Relaxed point defects in PbTeO4 (Pbcn)

Each is one defect in a periodic cell, named by the atoms that it adds and removes. Nearby atoms may have rearranged, and its site needn't be the most stable one. Unless it was free, the lattice is the bulk crystal's, which may come from another functional.

Pb in place of one O atom (O63Pb17Te16, charge +4), loosely relaxed in r2SCAN:
96
Lattice="11.5847 0 0 5.7924 0 -10.1117 0 13.0384 0" pbc="T T T"
O 6.779 6.969 -9.8
O 12.595 7.009 -9.832
O 13.427 0.535 -9.745
O 7.612 0.552 -9.692
O 12.762 4.273 -9.45
O 7.482 10.829 -9.44
O 13.187 10.858 -9.424
Pb 5.513 1.902 -8.971
Pb 8.517 3.559 -8.984
Pb 14.337 8.769 -8.962
Te 11.601 5.611 -8.851
Pb 8.721 8.728 -8.885
Te 5.51 5.958 -8.771
Te 8.713 12.094 -8.85
Te 14.44 12.098 -8.836
Pb 11.814 2.095 -8.739
O 4.876 4.279 -8.466
O 9.891 10.76 -8.291
O 15.592 10.78 -8.226
O 10.437 4.286 -8.115
O 9.882 0.454 -7.959
O 10.597 7.079 -7.957
O 15.563 0.496 -7.935
O 4.608 7.277 -7.772
O 6.768 6.025 -7.315
O 12.688 5.953 -7.261
O 7.719 12.525 -7.22
O 13.435 12.56 -7.213
O 7.856 2.286 -7.144
O 13.374 2.26 -6.916
O 12.889 8.724 -6.932
O 7.064 8.73 -6.844
Te 8.862 0.88 -6.365
Te 11.673 7.446 -6.355
Pb 11.621 10.829 -6.353
Te 14.524 0.911 -6.301
Pb 5.83 10.871 -6.342
Pb 14.478 4.297 -6.152
Te 5.869 7.486 -6.178
O 4.169 2.212 -5.775
O 10.051 2.149 -5.668
Pb 8.886 4.287 -5.651
O 10.489 8.733 -5.721
O 10.635 5.987 -5.481
O 4.782 8.793 -5.456
O 4.809 5.971 -5.449
O 9.814 12.466 -5.393
O 3.961 12.542 -5.339
O 7.74 0.635 -4.785
O 13.45 0.637 -4.69
O 6.944 6.906 -4.658
O 12.692 7.047 -4.69
O 7.47 10.9 -4.458
O 13.269 10.91 -4.361
O 6.994 4.16 -4.256
O 12.939 4.363 -4.148
Pb 8.68 8.79 -3.876
Pb 5.818 2.011 -3.831
Te 5.786 5.512 -3.82
Te 11.576 5.66 -3.822
Te 8.69 12.15 -3.82
Pb 11.563 2.087 -3.697
Pb 2.905 8.833 -3.748
Te 2.862 12.212 -3.74
O 4.514 4.154 -3.525
O 10.301 4.326 -3.483
O 9.823 10.83 -3.161
O 4.037 10.924 -3.095
O 9.735 0.543 -2.865
O 4.631 6.854 -2.899
O 10.474 7.092 -2.947
O 3.894 0.677 -2.803
O 7.59 12.524 -2.229
O 1.775 12.616 -2.162
Pb 2.826 4.425 -2.05
O 6.717 5.805 -2.145
O 12.427 5.915 -2.088
O 6.86 8.607 -1.974
O 1.177 8.696 -1.865
O 7.474 2.204 -1.835
O 1.662 2.291 -1.745
Te 8.645 0.864 -1.275
Te 5.69 7.328 -1.3
Te 11.474 7.486 -1.322
Pb 5.746 10.756 -1.304
Pb 11.581 10.875 -1.296
Te 2.848 0.946 -1.188
Pb 8.527 4.295 -1.241
O 4.489 8.642 -0.745
O 10.365 8.825 -0.691
O 9.85 2.162 -0.641
O 3.945 2.278 -0.395
O 3.911 12.513 -0.371
O 4.667 5.875 -0.308
O 10.303 6.171 -0.292
O 9.705 12.473 -0.342

Pb in place of one O atom (O63Pb17Te16, charge -2), loosely relaxed in r2SCAN:
96
Lattice="11.5847 0 0 5.7924 0 -10.1117 0 13.0384 0" pbc="T T T"
O 6.567 7.365 -9.869
O 7.583 0.504 -9.798
O 7.713 10.713 -9.803
O 13.363 0.417 -9.65
O 12.604 7.186 -9.748
O 12.844 4.39 -9.41
O 13.3 10.71 -9.385
Pb 8.546 4.073 -9.205
Te 5.698 5.483 -9.066
Pb 5.466 1.956 -8.85
Pb 11.71 2.162 -8.851
Pb 8.523 8.686 -8.926
Te 8.668 12.055 -8.895
Te 11.678 5.716 -8.804
Pb 14.567 8.653 -8.779
Te 14.434 12.034 -8.744
O 16.131 4.074 -8.293
O 9.918 10.798 -8.285
O 10.518 4.385 -8.107
O 15.656 10.793 -8.116
O 9.708 0.513 -7.974
O 4.71 6.736 -7.974
O 15.461 0.524 -7.867
O 10.604 7.122 -7.903
O 7.221 5.537 -7.815
O 7.943 2.771 -7.561
O 7.469 12.228 -7.477
O 12.759 6.102 -7.238
O 6.831 9.055 -7.175
O 13.393 12.451 -7.148
O 13.198 2.181 -6.94
O 12.819 8.844 -6.867
Te 8.632 1.186 -6.468
Pb 14.742 4.406 -6.433
Te 5.923 7.502 -6.426
Te 14.394 0.931 -6.265
Te 11.66 7.514 -6.304
Pb 11.364 10.909 -6.232
Pb 5.89 10.967 -6.235
Pb 8.609 4.623 -5.893
O 9.925 2.397 -5.786
O 4.568 8.595 -5.754
O 4.024 2.241 -5.733
O 10.395 8.73 -5.681
O 10.681 5.97 -5.482
O 3.896 12.577 -5.361
O 4.927 5.573 -5.292
O 9.695 12.642 -5.346
O 13.356 0.579 -4.658
O 12.676 7.122 -4.668
O 7.413 0.422 -4.356
O 7.113 6.838 -4.433
O 7.537 10.762 -4.393
O 13.305 10.844 -4.373
O 12.866 4.393 -4.204
O 7.205 4.115 -4.062
Pb 11.383 2.18 -3.91
Te 11.565 5.693 -3.784
Pb 2.919 8.779 -3.788
Te 2.876 12.166 -3.76
Te 8.644 12.171 -3.807
Te 5.954 5.512 -3.723
Pb 8.604 8.738 -3.664
Pb 5.89 2.013 -3.612
O 10.335 4.359 -3.313
O 9.926 10.914 -3.262
O 4.102 10.89 -3.162
O 4.869 4.162 -2.976
O 10.425 7.11 -3.03
O 3.906 0.599 -2.855
O 4.742 6.91 -2.872
O 9.69 0.606 -2.766
Pb 2.752 4.347 -2.219
O 1.833 12.523 -2.173
O 12.44 6.064 -2.1
O 12.481 8.83 -2.089
O 6.826 5.911 -1.976
O 7.745 12.288 -2.001
O 1.675 2.211 -1.898
O 6.863 8.722 -1.904
O 7.351 2.06 -1.664
Pb 11.528 10.904 -1.388
Pb 8.618 4.364 -1.288
Te 5.718 7.389 -1.263
Te 11.311 7.577 -1.319
Te 8.624 0.788 -1.164
Te 2.868 0.929 -1.23
Pb 5.74 10.787 -1.171
O 4.483 8.687 -0.757
O 10.116 8.949 -0.846
O 4.022 2.252 -0.605
O 9.74 2.149 -0.496
O 10.126 6.258 -0.499
O 3.967 12.552 -0.356
O 4.726 5.964 -0.247
O 9.743 12.484 -0.193

Pb in place of one O atom (O63Pb17Te16, charge +3, atomic moments summing to 0.8 μB), loosely relaxed in r2SCAN:
96
Lattice="11.5847 0 0 5.7924 0 -10.1117 0 13.0384 0" pbc="T T T"
O 12.591 7.04 -9.821
O 6.753 7.202 -9.794
O 13.403 0.496 -9.745
O 7.62 0.577 -9.69
O 12.761 4.294 -9.443
O 7.467 10.843 -9.409
O 13.232 10.791 -9.432
Pb 8.529 3.501 -9.019
Pb 5.426 2.003 -8.87
Pb 14.449 8.696 -8.894
Pb 11.821 2.105 -8.764
Te 11.595 5.63 -8.846
Te 5.673 5.726 -8.844
Pb 8.666 8.724 -8.849
Te 8.698 12.116 -8.837
Te 14.448 12.064 -8.847
O 16.123 4.293 -8.279
O 9.886 10.799 -8.264
O 15.632 10.778 -8.23
O 10.429 4.291 -8.131
O 9.87 0.493 -7.956
O 15.558 0.485 -7.952
O 4.731 7.093 -7.861
O 10.58 7.073 -7.938
O 12.682 5.964 -7.256
O 6.877 5.961 -7.237
O 7.712 12.55 -7.204
O 13.453 12.524 -7.218
O 7.841 2.31 -7.119
O 13.393 2.236 -6.956
O 7.077 8.7 -6.856
O 12.865 8.731 -6.916
Te 8.857 0.901 -6.354
Pb 11.6 10.821 -6.359
Te 14.533 0.897 -6.312
Pb 14.574 4.318 -6.326
Te 5.877 7.398 -6.273
Te 11.661 7.445 -6.336
Pb 5.832 10.787 -6.343
O 4.198 2.201 -5.828
O 10.046 2.172 -5.668
Pb 8.863 4.331 -5.679
O 10.467 8.733 -5.716
O 4.726 8.698 -5.609
O 4.817 5.903 -5.451
O 10.64 5.987 -5.452
O 3.975 12.533 -5.356
O 9.815 12.489 -5.385
O 7.741 0.649 -4.77
O 13.467 0.633 -4.699
O 6.906 6.936 -4.656
O 12.684 7.07 -4.681
O 7.486 10.902 -4.454
O 13.285 10.903 -4.38
O 7.016 4.18 -4.239
O 12.931 4.382 -4.1
Pb 5.828 2.037 -3.811
Te 5.793 5.53 -3.814
Te 11.579 5.683 -3.778
Pb 2.879 8.814 -3.765
Pb 8.675 8.78 -3.848
Te 2.881 12.198 -3.755
Te 8.691 12.164 -3.814
Pb 11.574 2.138 -3.718
O 4.563 4.149 -3.453
O 10.309 4.339 -3.431
O 9.835 10.849 -3.165
O 4.059 10.908 -3.118
O 9.729 0.567 -2.85
O 4.624 6.858 -2.892
O 10.467 7.094 -2.927
O 3.908 0.655 -2.812
O 7.587 12.526 -2.227
O 1.79 12.592 -2.174
Pb 2.807 4.435 -2.07
O 6.733 5.844 -2.141
O 12.473 5.992 -2.076
O 6.842 8.631 -1.982
O 12.669 8.773 -1.952
O 7.459 2.206 -1.814
O 1.678 2.276 -1.772
Te 8.634 0.868 -1.261
Te 5.685 7.345 -1.295
Te 11.46 7.527 -1.279
Pb 5.742 10.747 -1.276
Pb 11.554 10.88 -1.314
Te 2.85 0.927 -1.2
Pb 8.55 4.338 -1.232
O 4.483 8.653 -0.739
O 10.28 8.855 -0.734
O 9.816 2.174 -0.589
O 3.974 2.248 -0.428
O 3.901 12.498 -0.368
O 9.693 12.47 -0.351
O 4.672 5.89 -0.307
O 10.354 6.149 -0.327

Pb in place of one O atom (O63Pb17Te16, charge -1, atomic moments summing to 0.9 μB), loosely relaxed in r2SCAN:
96
Lattice="11.5847 0 0 5.7924 0 -10.1117 0 13.0384 0" pbc="T T T"
O 12.662 7.142 -9.811
O 6.627 7.364 -9.849
O 7.712 10.665 -9.763
O 7.529 0.436 -9.735
O 13.385 0.445 -9.646
O 12.902 4.363 -9.398
O 13.31 10.746 -9.386
Pb 8.648 4.018 -9.292
Te 5.724 5.551 -8.984
Pb 5.497 2.018 -8.859
Pb 8.577 8.642 -8.872
Te 8.685 12.006 -8.874
Pb 11.725 2.118 -8.789
Te 11.729 5.7 -8.83
Pb 14.553 8.681 -8.779
Te 14.471 12.051 -8.76
O 16.084 4.154 -8.353
O 9.988 10.766 -8.343
O 15.698 10.801 -8.162
O 10.581 4.365 -8.121
O 9.708 0.475 -7.97
O 4.665 6.841 -7.974
O 15.511 0.523 -7.875
O 10.642 7.109 -7.946
O 7.925 2.852 -7.628
O 6.987 5.902 -7.426
O 7.557 12.106 -7.396
O 12.79 6.119 -7.254
O 13.446 12.455 -7.145
O 6.962 8.842 -6.962
O 13.253 2.177 -6.943
O 12.81 8.863 -6.882
Te 8.583 1.118 -6.465
Pb 14.654 4.366 -6.493
Te 5.843 7.399 -6.357
Te 14.453 0.92 -6.263
Te 11.664 7.519 -6.324
Pb 11.4 10.912 -6.264
Pb 5.869 10.856 -6.207
Pb 8.643 4.556 -5.939
O 4.07 2.252 -5.754
O 9.871 2.351 -5.778
O 4.549 8.655 -5.699
O 10.395 8.737 -5.711
O 10.685 5.985 -5.498
O 9.667 12.654 -5.362
O 4.842 5.649 -5.344
O 3.951 12.597 -5.314
O 13.389 0.605 -4.665
O 12.667 7.142 -4.674
O 6.985 6.879 -4.608
O 7.435 0.455 -4.414
O 7.514 10.782 -4.37
O 13.33 10.876 -4.379
O 7.128 4.128 -4.181
O 12.878 4.407 -4.231
Pb 11.349 2.158 -3.925
Te 5.897 5.501 -3.772
Te 11.564 5.7 -3.801
Pb 2.934 8.815 -3.786
Te 8.629 12.187 -3.801
Pb 8.632 8.777 -3.74
Te 2.876 12.204 -3.732
Pb 5.856 1.997 -3.639
O 10.352 4.348 -3.342
O 9.9 10.917 -3.253
O 4.795 4.149 -3.082
O 4.101 10.946 -3.104
O 10.422 7.082 -2.986
O 4.721 6.889 -2.894
O 9.676 0.618 -2.784
O 3.842 0.682 -2.796
Pb 2.69 4.331 -2.282
O 1.783 12.533 -2.165
O 6.856 5.921 -2.101
O 12.48 6.059 -2.125
O 12.498 8.827 -2.086
O 6.848 8.717 -1.958
O 7.7 12.339 -2.02
O 1.566 2.214 -1.783
O 7.351 2.096 -1.679
Pb 8.642 4.332 -1.254
Te 5.738 7.37 -1.302
Te 11.368 7.557 -1.305
Pb 11.537 10.882 -1.34
Te 8.617 0.817 -1.176
Te 2.778 0.925 -1.17
Pb 5.72 10.769 -1.135
O 10.137 8.878 -0.814
O 4.491 8.633 -0.743
O 9.745 2.174 -0.522
O 3.893 2.274 -0.467
O 10.275 6.155 -0.444
O 3.926 12.561 -0.36
O 4.793 5.905 -0.291
O 9.745 12.507 -0.229

Te in place of one O atom (O63Pb16Te17, charge +2), loosely relaxed in r2SCAN:
96
Lattice="11.5847 0 0 5.7924 0 -10.1117 0 13.0384 0" pbc="T T T"
O 13.446 0.5 -9.819
O 7.681 0.62 -9.806
O 12.623 7.06 -9.763
O 6.8 7.227 -9.746
O 13.312 10.782 -9.55
O 12.781 4.31 -9.426
O 7.451 10.89 -9.424
Pb 11.747 2.079 -9.009
Pb 5.45 2.056 -8.943
Pb 14.542 8.684 -8.896
Te 14.49 12.073 -8.931
Te 8.684 12.181 -8.896
Te 5.768 5.571 -8.8
Te 11.624 5.639 -8.837
Pb 8.602 8.748 -8.776
Te 8.462 3.822 -8.426
O 10.475 4.147 -8.255
O 16.07 4.226 -8.271
O 15.699 10.804 -8.322
O 9.855 10.893 -8.248
O 15.554 0.506 -8.002
O 9.829 0.603 -8.003
O 4.715 6.99 -7.904
O 10.515 6.983 -7.918
O 13.458 12.46 -7.317
O 7.669 12.666 -7.277
O 12.631 5.933 -7.208
O 7.768 2.414 -7.094
O 13.334 2.164 -7.036
O 6.781 5.974 -7.034
O 12.78 8.704 -6.955
O 6.979 8.72 -6.841
Te 8.844 0.929 -6.371
Te 14.483 0.856 -6.365
Pb 14.523 4.271 -6.355
Pb 5.794 10.813 -6.402
Pb 11.595 10.812 -6.387
Te 5.759 7.414 -6.273
Te 11.591 7.432 -6.319
O 4.119 2.139 -5.774
O 10.388 8.739 -5.752
O 9.997 2.223 -5.713
O 4.574 8.756 -5.748
O 3.902 12.429 -5.46
Pb 8.767 4.414 -5.41
O 10.561 6.017 -5.392
O 9.787 12.507 -5.446
O 4.613 6.01 -5.342
O 13.404 0.537 -4.77
O 7.704 0.695 -4.809
O 12.635 7.073 -4.691
O 6.722 7.065 -4.576
O 7.473 10.922 -4.483
O 13.216 10.831 -4.409
O 12.777 4.333 -4.25
O 6.796 4.273 -4.236
Te 8.677 12.193 -3.859
Pb 11.673 2.181 -3.794
Pb 2.83 8.734 -3.81
Pb 8.659 8.789 -3.834
Te 2.853 12.111 -3.83
Pb 5.719 2.117 -3.706
Te 5.629 5.644 -3.741
Te 11.579 5.67 -3.741
O 4.431 4.263 -3.259
O 10.256 4.38 -3.314
O 4.019 10.808 -3.189
O 9.824 10.873 -3.218
O 3.929 0.504 -2.963
O 9.733 0.598 -2.927
O 10.507 7.098 -2.872
O 4.565 7.002 -2.772
O 7.598 12.566 -2.267
O 1.82 12.545 -2.216
O 6.686 5.917 -2.118
O 12.555 5.964 -2.095
O 1.758 2.242 -1.94
O 6.884 8.684 -1.922
O 12.697 8.747 -1.945
O 7.499 2.255 -1.838
Pb 2.923 4.308 -1.587
Te 2.931 0.911 -1.327
Te 8.677 0.907 -1.323
Pb 5.752 10.791 -1.313
Pb 11.581 10.839 -1.349
Pb 8.64 4.409 -1.209
Te 5.711 7.418 -1.226
Te 11.532 7.477 -1.216
O 4.207 2.203 -0.887
O 9.858 2.219 -0.656
O 10.331 8.814 -0.699
O 4.565 8.731 -0.588
O 3.953 12.504 -0.4
O 9.754 12.52 -0.419
O 4.698 5.93 -0.271
O 10.448 6.068 -0.316

Te in place of one O atom (O63Pb16Te17, charge +4), loosely relaxed in r2SCAN:
96
Lattice="11.5847 0 0 5.7924 0 -10.1117 0 13.0384 0" pbc="T T T"
O 12.5 7.071 -9.793
O 6.666 7.392 -9.795
O 13.349 0.506 -9.742
O 7.624 0.58 -9.665
O 12.546 4.255 -9.469
O 13.174 10.793 -9.343
O 7.386 10.859 -9.287
Te 8.62 3.25 -9.124
Te 5.747 5.619 -8.95
Te 11.484 5.656 -8.923
Pb 14.501 8.664 -8.887
Pb 5.328 2.154 -8.848
Pb 8.571 8.668 -8.847
Te 8.687 12.077 -8.8
Te 14.418 12.067 -8.831
Pb 11.954 2.036 -8.602
O 15.981 4.305 -8.373
O 10.05 4.21 -8.338
O 9.868 10.767 -8.246
O 15.616 10.783 -8.24
O 9.974 0.425 -7.974
O 15.563 0.496 -7.989
O 10.405 6.926 -7.908
O 4.785 6.973 -7.887
O 8.139 2.394 -7.467
O 12.502 5.828 -7.271
O 6.935 5.924 -7.188
O 13.475 12.575 -7.185
O 7.771 12.668 -7.172
O 12.771 8.599 -6.993
O 13.489 2.27 -6.927
O 7.103 8.666 -6.844
Pb 11.632 10.732 -6.455
Te 9.038 0.894 -6.357
Pb 14.627 4.405 -6.418
Pb 5.841 10.727 -6.423
Te 14.628 0.923 -6.302
Te 5.899 7.336 -6.307
Te 11.566 7.358 -6.33
O 4.325 2.221 -5.904
O 10.154 2.25 -5.782
Pb 8.64 4.558 -5.797
O 10.394 8.677 -5.753
O 4.733 8.651 -5.675
O 4.832 5.865 -5.432
O 10.554 5.918 -5.382
O 9.925 12.521 -5.358
O 4.056 12.548 -5.349
O 7.857 0.809 -4.826
O 13.566 0.695 -4.68
O 12.616 7.028 -4.705
O 6.916 6.918 -4.643
O 13.322 10.927 -4.465
O 7.513 11.008 -4.534
O 7.01 4.192 -4.205
O 12.875 4.388 -4.018
Pb 8.645 8.816 -3.864
Pb 5.862 2.05 -3.786
Te 5.78 5.547 -3.783
Pb 2.81 8.816 -3.759
Te 2.907 12.2 -3.793
Te 8.712 12.225 -3.825
Pb 11.559 2.21 -3.732
Te 11.525 5.695 -3.7
O 4.576 4.161 -3.355
O 10.309 4.339 -3.236
O 4.042 10.908 -3.1
O 9.81 10.89 -3.15
O 4.608 6.897 -2.915
O 10.415 7.125 -2.92
O 9.727 0.609 -2.829
O 3.941 0.659 -2.738
O 7.548 12.595 -2.284
O 1.754 12.575 -2.227
Pb 2.741 4.536 -2.085
O 6.716 5.887 -2.115
O 12.488 6.118 -2.072
O 6.848 8.669 -1.973
O 12.551 8.876 -2.041
O 7.44 2.249 -1.813
O 1.748 2.288 -1.692
Te 8.591 0.898 -1.26
Te 5.657 7.4 -1.325
Te 11.406 7.616 -1.262
Pb 5.743 10.767 -1.27
Pb 11.463 10.925 -1.313
Te 2.789 0.825 -1.214
Pb 8.62 4.397 -1.24
O 4.455 8.705 -0.783
O 10.181 8.938 -0.78
O 9.767 2.192 -0.559
O 4.586 5.948 -0.361
O 10.335 6.208 -0.356
O 3.852 12.449 -0.364
O 9.604 12.465 -0.369
O 3.934 2.176 -0.17

Te in place of one O atom (O63Pb16Te17, charge +6), loosely relaxed in r2SCAN:
96
Lattice="11.5847 0 0 5.7924 0 -10.1117 0 13.0384 0" pbc="T T T"
O 12.349 7.106 -9.754
O 7.027 7.396 -9.839
O 7.542 0.281 -9.686
O 13.36 0.583 -9.741
O 12.473 4.296 -9.426
O 7.458 10.575 -9.385
O 13.227 10.849 -9.398
Te 8.617 3.243 -9.087
Pb 5.394 2.091 -9.02
Te 5.877 5.55 -8.904
Te 11.363 5.67 -8.892
Pb 8.582 8.649 -8.912
Pb 14.53 8.743 -8.874
Te 8.69 11.895 -8.843
Te 14.442 12.141 -8.846
Pb 11.926 2.049 -8.526
O 16.133 4.28 -8.357
O 10.024 4.221 -8.257
O 9.809 10.46 -8.291
O 15.631 10.849 -8.239
O 10.015 0.137 -7.991
O 15.594 0.572 -7.988
O 4.997 6.996 -7.939
O 10.235 7.081 -7.942
O 8.179 2.22 -7.538
O 12.282 5.876 -7.224
O 7.792 12.459 -7.21
O 13.496 12.643 -7.203
O 7.077 5.83 -7.124
O 7.367 8.597 -7.041
O 12.684 8.643 -7.009
O 13.508 2.336 -6.931
Pb 11.696 10.8 -6.453
Te 9.063 0.735 -6.409
Pb 14.675 4.435 -6.423
Te 6.094 7.31 -6.351
Pb 5.836 10.823 -6.369
Te 14.645 0.987 -6.305
Te 11.432 7.461 -6.322
O 10.246 2.059 -5.89
O 4.288 2.309 -5.836
O 5.013 8.697 -5.768
O 10.354 8.826 -5.671
Pb 8.736 4.394 -5.613
O 4.897 5.945 -5.463
O 4.085 12.61 -5.359
O 10.391 6.079 -5.336
O 9.893 12.389 -5.333
O 7.841 0.755 -4.912
O 12.548 7.068 -4.753
O 13.57 0.718 -4.692
O 6.975 6.966 -4.61
O 13.344 10.95 -4.552
O 7.452 10.984 -4.452
O 7.01 4.264 -4.094
O 12.813 4.405 -4.065
Pb 5.827 2.111 -3.798
Pb 11.553 2.199 -3.76
Te 5.754 5.622 -3.771
Pb 2.763 8.832 -3.838
Pb 8.686 8.816 -3.8
Te 2.913 12.217 -3.825
Te 8.669 12.218 -3.8
Te 11.494 5.746 -3.725
O 4.524 4.232 -3.428
O 10.243 4.39 -3.319
O 4.049 10.913 -3.156
O 9.741 10.898 -3.05
O 9.677 0.643 -2.867
O 4.495 6.939 -2.889
O 10.468 7.175 -2.838
O 3.909 0.668 -2.697
O 1.741 12.519 -2.271
O 7.503 12.658 -2.271
O 12.586 6.163 -2.152
Pb 2.689 4.467 -2.131
O 6.6 5.956 -2.058
O 12.639 8.936 -2.086
O 6.562 8.729 -1.912
O 7.426 2.33 -1.823
O 1.644 2.191 -1.554
Te 8.572 0.97 -1.277
Te 5.471 7.398 -1.251
Pb 5.783 10.897 -1.338
Pb 11.447 10.96 -1.305
Te 2.734 0.737 -1.181
Pb 8.527 4.441 -1.241
Te 11.581 7.641 -1.249
O 9.757 2.282 -0.627
O 4.199 8.654 -0.57
O 10.375 8.927 -0.64
O 3.843 12.33 -0.381
O 9.633 12.572 -0.374
O 4.44 5.912 -0.324
O 10.585 6.221 -0.329
O 3.86 2.056 -0.064

Te in place of one O atom (O63Pb16Te17, charge +8), loosely relaxed in r2SCAN:
96
Lattice="11.5847 0 0 5.7924 0 -10.1117 0 13.0384 0" pbc="T T T"
O 6.739 6.953 -9.969
O 13.433 0.518 -9.814
O 12.764 7.216 -9.832
O 7.689 0.71 -9.708
O 7.545 10.96 -9.691
O 12.596 4.321 -9.454
Pb 8.784 8.957 -9.447
O 13.263 10.82 -9.307
Te 5.564 5.722 -9.084
Te 11.664 5.83 -8.99
Pb 5.658 1.978 -8.862
Pb 11.626 2.089 -8.901
O 16.207 4.185 -8.853
Te 8.691 12.221 -8.916
Pb 14.53 8.845 -8.777
Te 14.434 12.17 -8.764
O 9.891 10.847 -8.476
O 10.102 4.739 -8.419
O 7.181 4.923 -8.359
O 10.524 7.308 -8.043
O 15.59 10.912 -7.997
O 15.483 0.62 -7.894
O 9.721 0.505 -7.801
O 4.883 6.871 -7.76
Te 8.748 5.796 -7.472
O 12.536 6.084 -7.293
O 7.395 7.723 -7.254
O 7.568 12.408 -7.31
O 13.329 12.675 -7.221
O 13.256 2.382 -6.974
O 12.734 8.833 -6.833
O 7.46 2.073 -6.526
Pb 11.599 10.986 -6.446
Te 14.383 1.051 -6.299
Te 11.535 7.548 -6.311
Te 8.615 0.634 -6.205
Te 5.941 7.422 -6.171
Pb 5.592 11.181 -6.222
Pb 14.271 4.362 -6.133
O 4.918 8.846 -5.766
O 3.986 2.344 -5.672
O 10.404 6.058 -5.616
O 10.251 8.762 -5.602
Pb 8.759 3.734 -5.471
O 5.178 5.805 -5.472
O 9.664 12.184 -5.407
O 3.839 12.641 -5.36
O 9.804 1.847 -5.33
O 7.514 0.098 -4.662
O 13.331 0.709 -4.68
O 7.167 7.033 -4.669
O 12.501 7.025 -4.711
O 12.528 4.247 -4.457
O 7.578 10.403 -4.464
O 13.156 10.994 -4.318
O 7.093 4.13 -4.123
Pb 5.722 1.986 -3.899
Te 11.374 5.602 -3.931
Pb 8.749 8.647 -3.827
Pb 2.775 8.957 -3.79
Te 8.677 11.819 -3.768
Te 5.947 5.534 -3.681
Te 2.782 12.299 -3.729
O 9.993 4.404 -3.497
Pb 11.625 2.042 -3.438
O 4.631 4.314 -3.22
O 9.829 10.438 -3.155
O 3.948 10.976 -3.107
O 4.972 7.103 -3.032
O 10.283 7.21 -3.038
O 9.826 0.137 -2.882
O 3.891 0.705 -2.872
O 12.222 5.908 -2.239
O 7 5.926 -2.122
O 7.334 8.696 -2.089
O 7.688 12.22 -2.149
O 1.764 12.778 -2.131
O 7.659 2.007 -2.034
O 1.17 8.703 -1.979
O 1.744 2.459 -1.771
Pb 3.087 4.444 -1.448
Te 6.021 7.52 -1.424
Te 11.415 7.542 -1.414
Pb 11.602 10.956 -1.371
Te 8.765 0.697 -1.32
Te 2.921 1.111 -1.224
Pb 8.663 4.083 -1.176
Pb 5.748 11.092 -1.141
O 4.865 8.875 -0.913
O 10.036 1.971 -0.772
O 4.141 2.428 -0.686
O 10.406 8.899 -0.674
O 4.843 6.191 -0.472
O 10.23 6.229 -0.436
O 9.743 12.361 -0.251
O 4.007 12.737 -0.338

Te in place of one O atom (O63Pb16Te17, charge -2), loosely relaxed in r2SCAN:
96
Lattice="11.5847 0 0 5.7924 0 -10.1117 0 13.0384 0" pbc="T T T"
O 9.444 2.772 -10.097
O 7.648 0.417 -9.802
O 13.355 0.491 -9.841
O 6.598 7.493 -9.758
O 12.675 7.107 -9.743
O 13.239 10.768 -9.498
Te 8.048 4.034 -9.383
O 12.94 4.347 -9.399
O 7.455 10.712 -9.4
Te 5.667 5.675 -8.868
Pb 14.486 8.747 -8.865
Te 14.387 12.102 -8.892
Pb 5.769 1.99 -8.791
Pb 11.54 2.244 -8.827
Te 11.728 5.63 -8.788
Te 8.678 12.023 -8.825
Pb 8.566 8.657 -8.712
O 16.096 4.234 -8.32
O 15.592 10.843 -8.22
O 15.381 0.547 -8.024
O 9.684 0.522 -7.924
O 10.759 4.291 -7.937
O 10.613 7.036 -7.912
O 9.679 10.715 -7.919
O 4.627 6.985 -7.824
O 13.279 12.512 -7.322
O 12.796 6.105 -7.207
O 7.573 12.475 -7.235
O 6.827 6.064 -7.124
O 13.204 2.229 -6.94
O 6.883 8.763 -6.873
O 12.778 8.803 -6.893
O 7.337 2.123 -6.73
Pb 14.554 4.285 -6.51
Te 14.375 0.877 -6.391
Te 8.645 0.859 -6.325
Pb 8.751 4.34 -6.26
Te 5.757 7.396 -6.25
Te 11.633 7.459 -6.302
Pb 5.751 10.812 -6.269
Pb 11.527 10.831 -6.257
O 4.039 2.174 -5.858
O 9.829 2.177 -5.738
O 4.535 8.673 -5.663
O 10.38 8.698 -5.703
O 3.84 12.427 -5.623
O 10.606 5.966 -5.417
O 9.745 12.49 -5.418
O 4.789 5.883 -5.33
O 13.404 0.542 -4.755
O 7.653 0.45 -4.679
O 6.808 7.14 -4.612
O 12.619 7.141 -4.642
O 7.195 4.384 -4.383
O 7.535 10.793 -4.411
O 13.373 10.84 -4.386
O 12.828 4.426 -4.217
Pb 5.854 2.084 -4.109
Pb 11.609 2.208 -3.799
Te 5.922 5.575 -3.765
Te 8.727 12.092 -3.8
Te 3.012 12.172 -3.849
Te 11.537 5.71 -3.735
Pb 8.649 8.73 -3.75
Pb 2.882 8.795 -3.72
O 4.197 10.792 -3.34
O 4.181 0.492 -3.238
O 4.877 4.128 -3.218
O 10.391 4.35 -3.179
O 9.957 10.816 -3.246
O 9.769 0.517 -2.886
O 10.418 7.121 -2.908
O 4.725 6.874 -2.817
Pb 2.792 4.477 -2.157
O 7.675 12.428 -2.196
O 2.038 12.514 -2.225
O 6.913 5.951 -2.13
O 12.49 6.133 -2.079
O 1.775 2.229 -2.028
O 12.553 8.884 -2.029
O 7.494 2.16 -1.941
O 6.919 8.667 -1.903
Te 8.67 0.868 -1.293
Pb 8.701 4.279 -1.258
Te 11.397 7.628 -1.252
Pb 5.707 10.81 -1.325
Pb 11.678 10.997 -1.323
Te 3.042 1.036 -1.236
Te 5.774 7.364 -1.23
O 10.176 8.964 -0.805
O 9.869 2.153 -0.663
O 4.543 8.65 -0.677
O 9.695 12.455 -0.362
O 4.844 5.868 -0.284
O 10.306 6.223 -0.344
O 4.078 12.144 -0.14
